Relaxed structures from a DFT study of these cases:
- an O vacancy with added NH near the interface of amorphous Al2O3 on amorphous InGaZnO4
- an O vacancy near the interface of amorphous Al2O3 on amorphous InGaZnO4

They can include metastable forms and reference structures, such as a clean host or a free molecule. Learned potentials proposed many of the starting structures, and made any amorphous part.

A periodic cell (Al52Ga20HIn20NO157Zn20, charge +1, net moment 1 μB), relaxed in r2SCAN:
271
Lattice="11 0 0 0 11 0 0 0 25.6374" pbc="T T T"
O 7.593 9.492 0.223
O 0.289 9.924 0.249
Ga 8.312 3.764 0.317
In 2.585 3.954 0.499
Zn 6.97 0.264 0.69
Zn 3.565 0.539 0.674
O 5.714 7.193 0.659
Ga 5.705 5.308 1.084
O 8.981 5.34 1.1
In 3.586 7.515 1.089
O 1.4 7.726 1.146
In 9.424 9.093 1.062
O 5.867 3.237 1.18
In 10.961 6.15 1.174
O 3.851 5.388 1.326
O 3.098 2.202 1.636
O 9.091 2.672 1.615
Zn 10.994 2.901 1.643
O 3.35 9.816 1.596
O 0.418 0.978 1.749
Zn 1.473 9.647 1.853
O 0.939 4.478 2.183
O 5.832 0.286 2.353
O 8.794 10.613 2.462
Ga 5.798 2.119 2.572
O 9.64 7.553 2.55
O 6.399 5.562 2.876
Zn 8.453 5.82 2.957
Ga 10.367 0.313 3.087
O 4.297 7.699 3.1
Ga 2.846 2.024 3.429
Zn 8.843 2.885 3.511
O 0.393 9.734 3.502
In 4.28 9.881 3.488
O 1.032 6.718 3.726
O 7.154 2.091 3.833
O 4.594 2.689 3.886
Zn 4.98 4.699 3.973
Ga 1.332 4.873 3.975
Ga 10.723 7.992 3.994
In 7.375 10.915 4.131
O 2.916 0.363 4.16
O 9.342 4.555 4.267
Zn 2.857 7.126 4.262
In 6.033 7.32 4.303
O 1.638 3.004 4.36
O 10.096 1.47 4.493
O 6.023 9.386 4.474
O 3.198 5.196 4.571
O 7.928 6.904 5.02
Zn 1.6 10.206 5.027
O 2.944 8.836 5.131
Ga 5.721 2.415 5.489
O 6.159 4.229 5.539
O 8.76 10.048 5.479
Zn 0.111 2.939 5.643
O 10.655 8.129 5.804
O 6.588 0.886 5.947
O 0.832 4.884 5.898
In 8.254 4.99 5.965
O 5.072 6.816 6.143
In 2.783 4.028 6.365
In 9.75 0.539 6.484
O 4.137 2.313 6.572
In 8.653 8.237 6.611
Zn 0.263 6.503 6.73
O 0.803 10.738 6.718
In 3.858 8.271 6.924
O 9.711 2.624 7.032
Zn 2.734 0.906 7.079
O 1.485 2.503 7.162
O 4.14 10.373 7.33
Zn 5.626 5.364 7.378
O 9.384 6.292 7.398
O 1.726 7.634 7.604
In 6.316 10.82 7.674
O 7.412 4.421 7.805
O 7.019 8.819 7.821
Ga 0.77 9.242 7.834
O 3.969 4.49 8.037
O 8.408 0.402 8.143
In 8.074 2.544 8.505
Ga 4.382 2.692 8.523
O 6.053 1.862 8.632
O 10.086 9.021 8.615
In 0.223 3.044 8.759
Zn 8.527 5.501 9.03
O 4.165 8.271 9.029
O 3.301 1.161 9.097
Ga 3.816 10.165 9.233
O 5.91 6.062 9.304
O 1.898 9.749 9.284
O 10.892 1.139 9.553
Zn 2.235 7.561 9.563
In 6.274 8.1 9.63
O 9.438 3.809 9.653
O 5.621 10.374 9.886
Zn 1.604 0.526 10.017
O 1.674 3.854 10.007
In 9.324 10.913 9.988
Ga 9.969 7.883 10.13
O 8.3 7.042 10.242
O 4.542 3.376 10.377
Ga 4.67 5.24 10.354
O 0.472 6.901 10.384
Zn 6.077 1.358 10.544
O 8.04 1.515 10.573
O 3.167 6.361 10.793
Ga 2.883 2.958 11.164
O 9.713 9.351 11.298
O 2.204 1.332 11.647
In 1.173 5.262 11.571
O 3.342 9.321 11.576
In 9.192 2.836 11.698
O 5.867 8.402 11.905
Zn 7.533 6.255 11.971
Ga 4.207 7.435 11.976
Zn 5.035 10.279 12.046
O 5.383 5.861 12.08
O 5.218 1.179 12.223
O 10.967 3.609 12.304
O 8.106 4.511 12.404
O 2.823 4.159 12.54
O 10.162 0.973 12.686
Ga 0.963 1.261 12.962
Ga 2.18 9.146 12.996
Ga 9.749 8.97 13.111
O 8.265 7.776 13.228
O 0.521 8.277 13.322
Zn 4.388 4.693 13.437
O 3.271 7.666 13.543
O 0.613 5.605 13.611
Ga 5.996 1.847 13.719
O 7.828 2.121 13.701
Ga 6.631 8.425 13.718
O 1.645 10.703 13.833
O 6.048 10.139 14
O 5.88 3.671 14.08
Al 0.096 3.981 14.093
Al 7.731 3.998 14.051
O 0.916 2.395 14.367
Al 0.669 7.003 14.588
In 9.486 1.149 14.719
O 9.599 9.927 14.654
O 9.438 3.731 14.847
O 7.454 5.567 15.001
O 5.743 7.65 15.235
O 5.13 1.304 15.319
O 4.143 5.743 15.262
Al 3.706 7.588 15.342
O 3.494 9.536 15.253
Al 4.996 10.523 15.36
O 10.242 7.219 15.585
Al 1.992 10.468 15.579
O 2.019 6.874 15.678
H 7.494 10.691 15.69
O 3.093 3.427 15.794
Al 5.831 5.715 15.827
O 0.709 4.294 15.979
Al 2.476 5.098 16.032
Al 8.651 6.493 16.006
Al 1.444 2.534 16.1
Al 9.933 8.947 16.133
N 8.067 0.383 16.158
O 2.289 0.993 16.308
O 0.629 9.603 16.332
Al 4.608 2.742 16.371
O 8.239 8.261 16.352
O 10.615 1.908 16.551
Al 9.815 3.568 16.681
O 5.746 4.11 16.756
O 5.563 9.772 16.849
Al 6.579 8.269 16.943
O 8.928 5.143 17.155
O 8.064 2.799 17.255
O 6.664 6.418 17.348
O 3.959 7.676 17.298
Al 7.28 4.333 17.617
Al 7.897 1.16 17.849
O 2.522 5.244 17.809
O 2.822 10.201 17.8
O 4.336 1.947 17.918
Al 4.246 9.287 17.943
O 1.596 2.618 18.054
Al 1.085 9.611 18.076
Al 2.681 1.073 18.171
Al 2.755 6.88 18.359
O 10.211 9.122 18.445
O 10.344 3.544 18.491
Al 10.913 1.808 18.607
O 1.408 7.971 18.575
O 6.502 0.527 18.688
Al 1.189 4.327 18.653
O 6.769 8.518 18.723
O 0.898 0.23 18.808
O 9.346 0.832 18.783
O 0.143 5.771 18.864
Al 7.225 6.797 19.146
Al 9.482 5.072 19.21
O 7.491 4.77 19.318
O 8.97 6.863 19.299
Al 10.725 7.458 19.253
Al 5.144 1.532 19.485
Al 9.513 10.296 19.636
O 4.595 9.342 19.699
Al 6.413 9.976 19.836
O 3.374 0.93 19.912
O 3.488 6.745 19.96
O 1.899 4.268 20.349
O 0.477 1.939 20.424
O 5.978 6.404 20.356
O 6.025 2.82 20.455
O 8.038 10.165 20.52
Al 0.999 0.224 20.709
Al 6.176 4.639 20.801
Al 4.879 7.768 20.795
O 2.1 9.786 20.848
O 5.595 0.369 20.907
O 9.79 4.74 20.936
O 0.132 7.502 20.984
Al 3.785 10.504 20.973
Al 2.971 5.49 21.082
O 10.49 10.352 21.058
Al 1.311 3.015 21.479
O 6.244 8.784 21.492
O 4.401 4.583 21.642
Al 6.626 1.678 21.834
Al 0.071 5.812 21.814
Al 1.686 8.198 21.778
O 3.628 8.254 22.03
O 1.836 6.3 22.164
Al 7.63 9.63 22.161
O 8.294 2.356 22.254
O 7.216 4.87 22.305
Al 8.904 4.212 22.396
O 1.014 0.499 22.521
O 2.705 2.48 22.507
O 0.437 3.988 22.636
O 3.885 10.954 22.777
Al 4.162 3.383 22.927
Al 10.636 10.257 22.866
O 7.017 0.117 23.024
O 9.099 9.093 23.002
O 5.632 2.416 23.133
O 9.802 5.962 23.088
Al 2.48 0.875 23.314
O 0.796 8.88 23.279
O 5.05 6.454 23.589
Al 6.603 5.772 23.716
Al 4.161 7.919 23.657
Al 9.297 7.477 23.777
Al 5.373 10.843 23.756
Al 8.726 1.737 23.878
O 10.023 0.546 24.185
O 9.331 3.56 24.213
O 7.598 7.181 24.203
Al 0.118 3.947 24.338
O 5.373 9.137 24.266
O 4.077 3.49 24.692
O 2.841 8.049 24.781
O 2.156 0.54 24.969
Al 5.733 2.66 25.029
Al 1.06 8.407 25.022
O 6.708 4.619 25.101
O 5.217 0.827 25.24
O 7.523 1.967 25.186
O 1.011 5.163 25.219
O 10.288 7.673 25.238
Al 6.574 8.234 25.213
O 0.602 2.588 25.351
Al 0.455 0.755 25.512

A periodic cell (Al52Ga20HIn20NO157Zn20), relaxed in r2SCAN:
271
Lattice="11 0 0 0 11 0 0 0 25.6374" pbc="T T T"
O 7.572 9.471 0.242
Ga 8.303 3.751 0.319
O 0.281 9.916 0.262
In 2.574 3.95 0.497
Zn 6.944 0.244 0.683
Zn 3.547 0.539 0.691
O 5.717 7.184 0.685
Ga 5.698 5.297 1.084
O 8.975 5.326 1.108
In 3.585 7.51 1.091
In 9.414 9.085 1.06
O 5.85 3.226 1.181
In 10.951 6.142 1.173
O 1.394 7.716 1.152
O 3.843 5.382 1.33
O 3.09 2.205 1.65
O 9.087 2.663 1.616
Zn 10.992 2.9 1.645
O 3.349 9.813 1.612
O 0.417 0.978 1.753
Zn 1.472 9.637 1.854
O 0.934 4.478 2.192
O 5.836 0.283 2.366
O 8.803 10.604 2.466
Ga 5.805 2.116 2.576
O 9.646 7.546 2.553
O 6.406 5.552 2.875
Zn 8.458 5.815 2.964
Ga 10.375 0.307 3.09
O 4.306 7.698 3.099
Ga 2.853 2.03 3.444
Zn 8.859 2.891 3.512
O 0.405 9.734 3.509
In 4.281 9.88 3.501
O 1.056 6.723 3.729
O 7.168 2.1 3.827
O 4.606 2.693 3.891
Zn 4.997 4.7 3.978
Ga 1.344 4.881 3.979
Ga 10.737 7.988 3.988
In 7.385 10.914 4.121
O 2.922 0.37 4.178
O 9.373 4.557 4.269
Zn 2.88 7.125 4.277
In 6.052 7.322 4.29
O 1.645 3.015 4.368
O 10.115 1.481 4.486
O 6.035 9.384 4.472
O 3.215 5.195 4.572
O 7.945 6.903 5.016
Zn 1.609 10.198 5.041
O 2.962 8.84 5.133
Ga 5.747 2.43 5.486
O 6.195 4.24 5.537
O 8.779 10.059 5.468
Zn 0.141 2.964 5.66
O 10.669 8.134 5.793
O 6.596 0.887 5.923
O 0.861 4.913 5.912
In 8.305 5 5.979
O 5.07 6.83 6.119
In 2.811 4.061 6.385
In 9.778 0.558 6.459
O 4.167 2.342 6.574
In 8.683 8.247 6.61
O 0.82 10.755 6.727
Zn 0.288 6.533 6.752
In 3.886 8.292 6.933
O 9.744 2.65 7.032
Zn 2.756 0.939 7.081
O 1.518 2.532 7.171
Zn 5.681 5.399 7.345
O 4.151 10.4 7.293
O 9.407 6.308 7.405
O 1.749 7.678 7.603
In 6.359 10.829 7.651
O 7.455 4.446 7.81
O 7.051 8.828 7.799
Ga 0.799 9.285 7.879
O 4.031 4.525 8.029
O 8.45 0.429 8.111
In 8.114 2.577 8.513
Ga 4.452 2.713 8.511
O 6.112 1.879 8.615
O 10.119 9.02 8.641
In 0.25 3.069 8.778
O 4.203 8.319 9.041
O 3.354 1.188 9.095
Zn 8.531 5.575 9.064
O 6.006 6.134 9.238
Ga 3.873 10.215 9.195
O 1.956 9.779 9.308
O 10.97 1.16 9.556
Zn 2.243 7.576 9.552
O 9.456 3.845 9.675
In 6.332 8.171 9.655
O 5.693 10.407 9.789
In 9.395 10.915 9.917
O 1.703 3.886 10.005
Zn 1.67 0.533 10.084
O 4.622 3.425 10.334
Ga 4.755 5.287 10.271
O 8.363 7.132 10.312
Ga 10.054 7.946 10.264
O 0.512 6.88 10.38
Zn 6.147 1.27 10.526
O 8.1 1.503 10.557
O 3.219 6.353 10.688
Ga 2.981 3.011 11.118
O 10.021 9.505 11.295
In 1.221 5.265 11.591
O 2.277 1.414 11.657
In 9.161 2.857 11.718
O 3.342 9.345 11.733
Ga 4.197 7.479 11.856
O 5.816 8.496 11.853
O 5.452 5.915 11.973
Zn 7.521 6.297 12.026
O 5.221 1.243 12.182
O 0.02 3.451 12.332
Zn 4.925 10.366 12.274
O 8.2 4.574 12.436
O 2.862 4.19 12.504
O 10.222 0.919 12.731
Ga 0.96 1.593 12.893
Ga 10.696 10.014 12.994
Ga 2.38 9.058 13.292
Zn 4.354 4.907 13.409
O 7.985 7.723 13.373
O 0.631 8.322 13.352
O 3.361 7.336 13.463
O 0.561 5.585 13.562
Ga 5.929 2.008 13.662
O 7.806 2.155 13.67
Ga 6.331 8.386 13.719
O 1.385 10.75 13.7
O 5.866 3.81 13.958
O 6 10.152 14.036
Al 7.735 4.03 14.058
Al 0.05 4.005 14.159
O 9.404 9.976 14.269
O 0.978 2.506 14.409
Al 0.566 7.006 14.564
Al 8.982 8.383 14.684
In 9.268 1.058 14.879
O 9.403 3.733 14.871
O 3.111 9.268 15.029
O 7.38 5.465 15.106
O 9.945 7.002 15.248
O 5.565 7.547 15.246
O 4.05 5.643 15.34
Al 3.598 7.492 15.323
O 5.302 1.465 15.36
Al 1.877 10.438 15.571
Al 6.055 10.89 15.649
O 1.903 6.771 15.654
O 3.028 3.394 15.871
Al 5.741 5.613 15.854
Al 1.404 2.492 16.138
O 0.619 4.279 16.057
Al 2.393 5.049 16.076
O 7.986 8.157 16.127
N 7.814 0.188 16.217
Al 8.508 6.384 16.152
O 0.499 9.671 16.241
O 2.276 0.972 16.263
Al 4.53 2.714 16.443
H 8.243 10.279 16.389
O 10.542 1.866 16.522
Al 9.794 3.536 16.705
O 5.677 4.056 16.826
O 5.445 9.715 16.798
Al 6.393 8.17 16.91
O 8.03 2.755 17.24
O 8.902 5.08 17.256
O 3.902 7.64 17.297
O 6.648 6.35 17.364
Al 7.23 4.251 17.661
Al 7.858 1.11 17.828
O 2.458 5.219 17.846
O 2.703 10.158 17.751
O 4.26 1.873 17.95
Al 4.126 9.287 17.886
Al 0.828 9.559 17.942
O 1.532 2.561 18.064
Al 2.593 0.975 18.154
Al 2.67 6.874 18.358
O 10.311 3.496 18.524
O 1.322 7.948 18.528
O 6.437 0.502 18.689
Al 10.866 1.761 18.655
Al 1.137 4.286 18.679
O 6.722 8.479 18.678
O 10.181 9.096 18.705
O 0.83 0.185 18.819
O 9.281 0.835 18.826
O 0.104 5.734 18.954
Al 9.442 5.029 19.241
Al 7.18 6.779 19.157
O 8.912 6.805 19.328
Al 10.675 7.456 19.301
O 7.431 4.698 19.358
Al 5.066 1.477 19.507
O 4.538 9.31 19.663
Al 9.464 10.311 19.708
Al 6.36 9.94 19.802
O 3.294 0.863 19.934
O 3.422 6.728 19.959
O 5.919 6.369 20.344
O 1.886 4.215 20.363
O 0.451 1.904 20.453
O 5.951 2.774 20.478
O 7.961 10.156 20.534
Al 0.966 0.178 20.714
Al 6.133 4.603 20.798
Al 4.821 7.742 20.758
O 5.535 0.32 20.918
O 2.044 9.734 20.897
O 9.742 4.692 20.971
O 0.081 7.46 21.041
Al 3.73 10.441 20.981
Al 2.934 5.462 21.079
O 10.411 10.416 21.144
Al 1.302 2.968 21.496
O 6.197 8.734 21.479
O 4.372 4.574 21.658
Al 6.578 1.63 21.833
Al 0.042 5.764 21.827
Al 1.639 8.157 21.796
O 3.605 8.22 22.031
O 1.813 6.263 22.18
Al 7.579 9.591 22.157
O 8.245 2.324 22.269
O 7.17 4.844 22.314
Al 8.847 4.168 22.407
O 2.701 2.449 22.526
O 1.001 0.479 22.553
O 0.438 3.96 22.645
O 3.855 10.905 22.798
Al 4.145 3.366 22.934
Al 10.608 10.252 22.902
O 6.979 0.084 23.032
O 9.052 9.07 23.021
O 5.606 2.384 23.149
O 9.789 5.919 23.128
Al 2.469 0.848 23.327
O 0.758 8.856 23.305
Al 6.579 5.753 23.723
O 5.022 6.427 23.65
Al 4.145 7.899 23.655
Al 9.285 7.454 23.779
Al 5.342 10.815 23.765
Al 8.695 1.707 23.887
O 9.996 0.529 24.221
O 9.307 3.527 24.218
O 7.584 7.154 24.21
Al 0.094 3.943 24.336
O 5.361 9.11 24.274
O 4.067 3.48 24.703
O 2.831 8.048 24.79
O 2.145 0.538 24.991
Al 5.713 2.636 25.034
Al 1.047 8.396 25.032
O 6.705 4.604 25.111
O 7.499 1.942 25.2
O 0.996 5.154 25.224
Al 6.563 8.21 25.217
O 5.196 0.802 25.253
O 10.268 7.661 25.252
O 0.586 2.587 25.357
Al 0.441 0.752 25.519

A periodic cell (Al52Ga20HIn20NO157Zn20, charge +1, net moment 1 μB), relaxed in HSE06:
271
Lattice="11 0 0 0 11 0 0 0 25.6374" pbc="T T T"
O 7.593 9.462 0.238
O 0.267 9.904 0.241
Ga 8.303 3.735 0.31
In 2.597 3.952 0.502
O 5.703 7.188 0.632
Zn 6.91 0.221 0.654
Zn 3.566 0.534 0.677
Ga 5.703 5.31 1.073
O 9.004 5.309 1.058
In 10.97 6.125 1.139
In 3.592 7.518 1.077
O 1.402 7.703 1.119
In 9.418 9.068 1.078
O 5.88 3.223 1.179
O 3.852 5.395 1.305
O 3.086 2.204 1.632
O 9.073 2.67 1.631
Zn 10.982 2.882 1.624
O 3.351 9.797 1.59
O 0.394 0.955 1.744
Zn 1.474 9.634 1.824
O 0.93 4.465 2.175
O 5.796 0.28 2.302
O 9.676 7.51 2.529
O 8.826 10.535 2.547
Ga 5.825 2.09 2.562
O 6.413 5.579 2.858
Zn 8.464 5.772 2.905
Ga 10.394 0.286 3.117
O 4.345 7.709 3.083
Ga 2.886 2.01 3.428
Zn 8.852 2.832 3.54
O 0.429 9.706 3.491
In 4.317 9.885 3.456
O 1.106 6.707 3.704
O 7.161 2.014 3.84
O 4.633 2.668 3.877
Zn 5.03 4.679 3.973
Ga 1.38 4.864 3.951
Ga 10.774 7.951 3.955
O 2.948 0.346 4.147
In 7.45 10.898 4.219
O 1.679 2.995 4.346
O 9.296 4.538 4.253
Zn 2.923 7.115 4.262
In 6.068 7.349 4.303
O 6.06 9.412 4.436
O 10.116 1.436 4.526
O 3.24 5.177 4.555
Zn 1.636 10.159 5.008
O 7.931 6.945 5.059
O 3.009 8.825 5.134
Ga 5.767 2.392 5.489
O 6.199 4.205 5.524
Zn 0.141 2.907 5.627
O 8.785 10.077 5.625
O 10.69 8.101 5.75
O 0.864 4.869 5.862
In 8.25 5.031 5.941
O 6.689 0.919 6.032
O 5.101 6.822 6.129
In 2.811 4.006 6.323
O 4.174 2.3 6.546
In 9.813 0.514 6.631
Zn 0.318 6.502 6.697
In 8.733 8.232 6.66
O 0.873 10.719 6.715
In 3.915 8.28 6.925
Zn 2.789 0.895 7.04
O 1.526 2.508 7.147
O 9.762 2.591 7.064
O 4.24 10.369 7.312
Zn 5.636 5.367 7.378
O 9.431 6.266 7.36
O 1.796 7.627 7.593
In 6.428 10.825 7.742
O 7.44 4.437 7.784
Ga 0.84 9.225 7.83
O 7.075 8.818 7.864
O 3.983 4.471 7.988
O 8.481 0.423 8.331
In 8.094 2.57 8.489
Ga 4.404 2.697 8.496
O 10.152 8.914 8.505
O 6.081 1.897 8.654
In 0.275 3.061 8.729
Zn 8.556 5.539 8.986
O 4.213 8.289 9.029
O 3.339 1.165 9.051
Ga 3.881 10.186 9.181
O 5.921 6.066 9.316
O 1.968 9.758 9.272
O 10.96 1.149 9.501
O 9.491 3.856 9.599
Zn 2.27 7.588 9.568
In 6.297 8.099 9.642
O 5.639 10.402 9.907
Zn 1.67 0.541 9.983
O 1.639 3.929 10.019
Ga 9.981 7.929 10.081
O 8.336 7.035 10.249
In 9.375 0.158 10.298
O 4.516 3.403 10.368
Ga 4.696 5.261 10.383
O 0.496 6.981 10.434
Zn 6.062 1.45 10.57
O 8.019 1.713 10.646
O 3.193 6.382 10.798
Ga 2.847 3.042 11.147
O 9.691 9.374 11.269
O 2.237 1.387 11.618
In 9.254 3.064 11.602
In 1.198 5.367 11.62
O 3.339 9.313 11.658
O 5.872 8.388 11.918
Zn 7.521 6.265 11.99
Ga 4.199 7.456 12.003
Zn 5.048 10.272 12.03
O 5.382 5.865 12.1
O 5.283 1.156 12.259
O 10.996 3.723 12.318
O 10.183 1.058 12.468
O 8.048 4.496 12.453
O 2.8 4.202 12.554
Ga 0.988 1.27 12.903
Ga 9.73 8.938 13.073
Ga 2.189 9.148 13.081
O 8.238 7.775 13.228
Zn 4.398 4.678 13.438
O 0.496 8.319 13.375
O 3.23 7.608 13.558
O 0.571 5.679 13.663
Ga 5.994 1.779 13.795
Ga 6.611 8.418 13.765
O 1.581 10.733 13.842
O 7.815 2.042 13.989
O 6 10.117 14.036
O 5.866 3.614 14.059
Al 0.071 4.044 14.111
Al 7.696 3.963 14.104
O 0.77 2.355 14.345
O 9.475 10.061 14.486
In 9.613 1.196 14.6
Al 0.585 7.067 14.671
O 9.418 3.801 14.836
O 7.384 5.546 15.016
O 5.643 7.622 15.226
O 3.388 9.52 15.216
O 5.048 1.264 15.341
O 4.088 5.697 15.284
Al 3.656 7.548 15.344
Al 4.912 10.487 15.361
O 10.134 7.354 15.599
Al 1.889 10.462 15.616
O 1.969 6.866 15.715
O 3.03 3.394 15.791
Al 5.772 5.671 15.854
O 0.681 4.271 15.957
Al 2.432 5.077 16.029
Al 8.604 6.498 15.985
H 7.69 10.577 15.969
Al 1.374 2.522 16.093
Al 9.645 9.192 16.107
O 2.214 0.996 16.31
O 8.058 8.213 16.255
O 0.444 9.692 16.335
Al 4.536 2.697 16.383
O 10.499 1.877 16.477
Al 9.733 3.535 16.669
N 8.432 10.749 16.65
O 5.702 4.047 16.751
Al 6.439 8.213 16.94
O 5.464 9.753 16.855
O 8.859 5.117 17.136
O 8.024 2.723 17.203
O 3.911 7.664 17.294
O 6.557 6.376 17.368
Al 7.24 4.266 17.608
O 2.706 10.171 17.744
O 2.468 5.226 17.804
Al 7.96 1.113 17.898
O 4.264 1.91 17.927
Al 4.142 9.28 17.942
O 1.512 2.603 18.053
Al 0.946 9.604 18.071
Al 2.604 1.044 18.178
Al 2.684 6.872 18.337
O 10.293 3.532 18.472
O 1.339 7.962 18.542
O 10.173 9.134 18.581
O 6.497 0.52 18.662
Al 10.892 1.829 18.733
Al 1.143 4.327 18.654
O 6.703 8.484 18.708
O 0.854 0.229 18.844
O 0.094 5.757 18.878
O 9.336 0.927 18.962
Al 7.17 6.766 19.123
Al 9.432 5.058 19.211
O 7.453 4.722 19.304
O 8.914 6.832 19.281
Al 10.667 7.454 19.266
Al 5.112 1.498 19.471
O 4.541 9.333 19.68
Al 9.496 10.332 19.707
Al 6.38 9.95 19.813
O 3.33 0.888 19.905
O 3.447 6.739 19.931
O 1.882 4.261 20.338
O 5.94 6.372 20.347
O 5.98 2.796 20.448
O 0.494 1.937 20.478
O 7.997 10.139 20.513
Al 0.986 0.206 20.752
Al 6.142 4.614 20.798
Al 4.847 7.751 20.766
O 5.565 0.347 20.881
O 9.759 4.716 20.934
O 2.065 9.759 20.864
O 0.093 7.48 20.991
Al 3.752 10.474 20.972
Al 2.949 5.491 21.066
O 10.457 10.382 21.124
Al 1.33 3.026 21.501
O 6.205 8.77 21.462
O 4.368 4.573 21.639
Al 6.6 1.66 21.82
Al 0.044 5.792 21.808
Al 1.65 8.176 21.779
O 3.609 8.231 22.014
O 1.811 6.291 22.146
Al 7.594 9.606 22.148
O 8.264 2.344 22.247
O 7.185 4.853 22.299
Al 8.872 4.2 22.393
O 2.7 2.469 22.528
O 1.012 0.474 22.557
O 0.437 3.996 22.633
O 3.866 10.938 22.767
Al 4.155 3.378 22.931
Al 10.613 10.244 22.903
O 6.989 0.102 22.996
O 9.061 9.077 23.003
O 5.616 2.403 23.125
O 9.777 5.944 23.081
Al 2.475 0.863 23.331
O 0.764 8.851 23.282
O 5.041 6.448 23.583
Al 4.156 7.913 23.641
Al 6.587 5.76 23.712
Al 5.356 10.836 23.73
Al 9.286 7.463 23.771
Al 8.713 1.73 23.865
O 9.996 0.529 24.188
O 9.32 3.541 24.193
O 7.588 7.164 24.192
O 5.378 9.131 24.243
Al 0.106 3.921 24.329
O 4.079 3.484 24.694
O 2.842 8.051 24.771
O 2.147 0.529 24.984
Al 5.731 2.652 25.023
Al 1.052 8.39 25.017
O 6.699 4.611 25.099
O 5.203 0.817 25.211
O 7.514 1.956 25.173
O 1.019 5.117 25.214
O 10.276 7.657 25.233
Al 6.571 8.222 25.195
O 0.566 2.559 25.338
Al 0.438 0.736 25.511
